Relaxed structures from a DFT study of Al2O3 (R-3c); corundum-type structure, in compression along [2-1-10]

They can include metastable forms, forms that only their symmetry keeps from distorting, and reference structures, such as a clean host or a free molecule. Many lattices were held, and may come from another functional.

The crystal (Al2O3), relaxed in r2SCAN with its compressive strain held at 0.8% and its other strains free:
{"group": "C2/c", "cell": {"a": 8.257, "b": 4.717, "c": 5.131, "beta": 122.36}, "sites": [["Al", "8f", 0.1022, 0.2497, 0.555], ["O", "4e", 0, 0.0568, 0.75], ["O", "8f", 0.1532, 0.4034, 0.2505]]}

The crystal (Al2O3), relaxed in r2SCAN with its compressive strain held at 2% and its other strains free:
{"group": "C2/c", "cell": {"a": 8.289, "b": 4.66, "c": 5.139, "beta": 122.3}, "sites": [["Al", "8f", 0.1027, 0.2491, 0.0543], ["O", "4e", 0, 0.0577, 0.25], ["O", "8f", 0.1533, 0.4037, 0.7512]]}

The crystal (Al2O3), relaxed in r2SCAN with its compressive strain held at 4% and its other strains free:
{"group": "C2/c", "cell": {"a": 8.351, "b": 4.565, "c": 5.154, "beta": 122.22}, "sites": [["Al", "8f", 0.1038, 0.248, 0.0532], ["O", "4e", 0, 0.0598, 0.25], ["O", "8f", 0.1536, 0.4039, 0.7526]]}

The crystal (Al2O3), relaxed in r2SCAN with its compressive strain held at 6% and its other strains free:
{"group": "C2/c", "cell": {"a": 8.418, "b": 4.47, "c": 5.166, "beta": 122.06}, "sites": [["Al", "8f", 0.1051, 0.2468, 0.0521], ["O", "4e", 0, 0.0622, 0.25], ["O", "8f", 0.1539, 0.4038, 0.7536]]}

The crystal (Al2O3), relaxed in r2SCAN with its compressive strain held at 8% and its other strains free:
{"group": "C2/c", "cell": {"a": 8.502, "b": 4.375, "c": 5.181, "beta": 121.89}, "sites": [["Al", "8f", 0.1067, 0.245, 0.0514], ["O", "4e", 0, 0.0647, 0.25], ["O", "8f", 0.1544, 0.4039, 0.7553]]}

The crystal (Al2O3), relaxed in r2SCAN with its compressive strain held at 10% and its other strains free:
{"group": "C2/c", "cell": {"a": 8.607, "b": 4.28, "c": 5.192, "beta": 121.61}, "sites": [["Al", "8f", 0.1086, 0.2428, 0.051], ["O", "4e", 0, 0.0674, 0.25], ["O", "8f", 0.1553, 0.404, 0.7573]]}

The crystal (Al2O3), relaxed in r2SCAN with its compressive strain held at 14% and its other strains free:
{"group": "C2/c", "cell": {"a": 9.148, "b": 4.09, "c": 5.139, "beta": 118.52}, "sites": [["Al", "8f", 0.1209, 0.2277, 0.0604], ["O", "4e", 0, 0.0634, 0.25], ["O", "8f", 0.1648, 0.4164, 0.7761]]}

The crystal (Al2O3), relaxed in r2SCAN with its compressive strain held at 13% and its other strains free:
{"group": "C2/c", "cell": {"a": 8.881, "b": 4.137, "c": 5.179, "beta": 120.37}, "sites": [["Al", "8f", 0.1147, 0.2359, 0.0541], ["O", "4e", 0, 0.069, 0.25], ["O", "8f", 0.159, 0.4074, 0.7646]]}

The crystal (Al2O3), relaxed in r2SCAN with its compressive strain held at 12% and its other strains free:
{"group": "C2/c", "cell": {"a": 8.766, "b": 4.185, "c": 5.189, "beta": 120.96}, "sites": [["Al", "8f", 0.1121, 0.239, 0.5523], ["O", "4e", 0, 0.0692, 0.75], ["O", "8f", 0.1572, 0.4054, 0.2611]]}

The crystal (Al2O3), relaxed in PBEsol with its compressive strain held at 0.8% and its other strains free:
{"group": "C2/c", "cell": {"a": 8.291, "b": 4.737, "c": 5.147, "beta": 122.4}, "sites": [["Al", "8f", 0.1024, 0.2497, 0.0557], ["O", "4e", 0, 0.0564, 0.25], ["O", "8f", 0.153, 0.4031, 0.7504]]}

The crystal (Al2O3), relaxed in PBEsol with its compressive strain held at 2% and its other strains free:
{"group": "C2/c", "cell": {"a": 8.324, "b": 4.68, "c": 5.155, "beta": 122.36}, "sites": [["Al", "8f", 0.103, 0.2491, 0.055], ["O", "4e", 0, 0.0574, 0.25], ["O", "8f", 0.1531, 0.4033, 0.7512]]}

The crystal (Al2O3), relaxed in PBEsol with its compressive strain held at 4% and its other strains free:
{"group": "C2/c", "cell": {"a": 8.388, "b": 4.584, "c": 5.17, "beta": 122.28}, "sites": [["Al", "8f", 0.1041, 0.248, 0.054], ["O", "4e", 0, 0.0596, 0.25], ["O", "8f", 0.1533, 0.4033, 0.7524]]}

The crystal (Al2O3), relaxed in PBEsol with its compressive strain held at 6% and its other strains free:
{"group": "C2/c", "cell": {"a": 8.455, "b": 4.489, "c": 5.186, "beta": 122.15}, "sites": [["Al", "8f", 0.1052, 0.2467, 0.0528], ["O", "4e", 0, 0.0623, 0.25], ["O", "8f", 0.1536, 0.4032, 0.7536]]}

The crystal (Al2O3), relaxed in PBEsol with its compressive strain held at 8% and its other strains free:
{"group": "C2/c", "cell": {"a": 8.537, "b": 4.393, "c": 5.202, "beta": 122.01}, "sites": [["Al", "8f", 0.1066, 0.2451, 0.0518], ["O", "4e", 0, 0.0653, 0.25], ["O", "8f", 0.1539, 0.4029, 0.7549]]}

The crystal (Al2O3), relaxed in PBEsol with its compressive strain held at 10% and its other strains free:
{"group": "C2/c", "cell": {"a": 8.637, "b": 4.298, "c": 5.216, "beta": 121.8}, "sites": [["Al", "8f", 0.1085, 0.2432, 0.0512], ["O", "4e", 0, 0.0685, 0.25], ["O", "8f", 0.1545, 0.4023, 0.7562]]}

The crystal (Al2O3), relaxed in PBEsol with its compressive strain held at 14% and its other strains free:
{"group": "C2/c", "cell": {"a": 9.067, "b": 4.107, "c": 5.187, "beta": 119.73}, "sites": [["Al", "8f", 0.1175, 0.2319, 0.0568], ["O", "4e", 0, 0.0695, 0.25], ["O", "8f", 0.1608, 0.4078, 0.7677]]}

The crystal (Al2O3), relaxed in PBEsol with its compressive strain held at 13% and its other strains free:
{"group": "C2/c", "cell": {"a": 8.897, "b": 4.155, "c": 5.21, "beta": 120.73}, "sites": [["Al", "8f", 0.1138, 0.2367, 0.0535], ["O", "4e", 0, 0.071, 0.25], ["O", "8f", 0.1578, 0.4043, 0.7622]]}

The crystal (Al2O3), relaxed in PBEsol with its compressive strain held at 12% and its other strains free:
{"group": "C2/c", "cell": {"a": 8.798, "b": 4.202, "c": 5.215, "beta": 121.16}, "sites": [["Al", "8f", 0.1118, 0.2393, 0.0524], ["O", "4e", 0, 0.0704, 0.25], ["O", "8f", 0.1565, 0.4036, 0.76]]}

The crystal (Al2O3), relaxed in PBEsol with its compressive strain held at 13.75% and its other strains free:
{"group": "C2/c", "cell": {"a": 8.986, "b": 4.119, "c": 5.204, "beta": 120.34}, "sites": [["Al", "8f", 0.1156, 0.2345, 0.0547], ["O", "4e", 0, 0.0714, 0.25], ["O", "8f", 0.159, 0.4052, 0.7646]]}

The crystal (Al2O3), relaxed in PBEsol with its compressive strain held at 13.5% and its other strains free:
{"group": "C2/c", "cell": {"a": 8.965, "b": 4.131, "c": 5.202, "beta": 120.35}, "sites": [["Al", "8f", 0.1153, 0.2348, 0.5547], ["O", "4e", 0, 0.0707, 0.75], ["O", "8f", 0.1589, 0.4055, 0.2642]]}

The crystal (Al2O3), relaxed in RPBE with its compressive strain held at 0.8% and its other strains free:
{"group": "C2/c", "cell": {"a": 8.402, "b": 4.8, "c": 5.221, "beta": 122.34}, "sites": [["Al", "8f", 0.1025, 0.2496, 0.0559], ["O", "4e", 0, 0.0567, 0.25], ["O", "8f", 0.1533, 0.4035, 0.7505]]}

The crystal (Al2O3), relaxed in RPBE with its compressive strain held at 2% and its other strains free:
{"group": "C2/c", "cell": {"a": 8.436, "b": 4.741, "c": 5.227, "beta": 122.27}, "sites": [["Al", "8f", 0.1032, 0.2491, 0.0553], ["O", "4e", 0, 0.0573, 0.25], ["O", "8f", 0.1535, 0.404, 0.7513]]}

The crystal (Al2O3), relaxed in RPBE with its compressive strain held at 4% and its other strains free:
{"group": "C2/c", "cell": {"a": 8.501, "b": 4.645, "c": 5.238, "beta": 122.15}, "sites": [["Al", "8f", 0.1044, 0.248, 0.0542], ["O", "4e", 0, 0.0591, 0.25], ["O", "8f", 0.1538, 0.4045, 0.7529]]}

The crystal (Al2O3), relaxed in RPBE with its compressive strain held at 6% and its other strains free:
{"group": "C2/c", "cell": {"a": 8.576, "b": 4.548, "c": 5.249, "beta": 121.97}, "sites": [["Al", "8f", 0.1058, 0.2466, 0.0534], ["O", "4e", 0, 0.0609, 0.25], ["O", "8f", 0.1543, 0.4049, 0.7546]]}

The crystal (Al2O3), relaxed in RPBE with its compressive strain held at 8% and its other strains free:
{"group": "C2/c", "cell": {"a": 8.67, "b": 4.451, "c": 5.261, "beta": 121.74}, "sites": [["Al", "8f", 0.1078, 0.2447, 0.5529], ["O", "4e", 0, 0.063, 0.75], ["O", "8f", 0.155, 0.4054, 0.2565]]}

The crystal (Al2O3), relaxed in RPBE with its compressive strain held at 10% and its other strains free:
{"group": "C2/c", "cell": {"a": 8.794, "b": 4.354, "c": 5.265, "beta": 121.33}, "sites": [["Al", "8f", 0.1103, 0.2422, 0.553], ["O", "4e", 0, 0.0648, 0.75], ["O", "8f", 0.1562, 0.4062, 0.2591]]}

The crystal (Al2O3), relaxed in RPBE with its compressive strain held at 12% and its other strains free:
{"group": "C2/c", "cell": {"a": 9.034, "b": 4.258, "c": 5.242, "beta": 120.04}, "sites": [["Al", "8f", 0.116, 0.2361, 0.0567], ["O", "4e", 0, 0.0638, 0.25], ["O", "8f", 0.1603, 0.4115, 0.7677]]}

The crystal (Al2O3), relaxed in RPBE with its compressive strain held at 14% and its other strains free:
{"group": "C2/c", "cell": {"a": 9.47, "b": 4.161, "c": 5.208, "beta": 117.14}, "sites": [["Al", "8f", 0.1254, 0.2234, 0.5659], ["O", "4e", 0, 0.0525, 0.75], ["O", "8f", 0.1703, 0.4297, 0.2902]]}

The crystal (Al2O3), relaxed in RPBE with its compressive strain held at 11% and its other strains free:
{"group": "C2/c", "cell": {"a": 8.897, "b": 4.306, "c": 5.256, "beta": 120.77}, "sites": [["Al", "8f", 0.1128, 0.2395, 0.0546], ["O", "4e", 0, 0.0648, 0.25], ["O", "8f", 0.158, 0.4085, 0.7631]]}
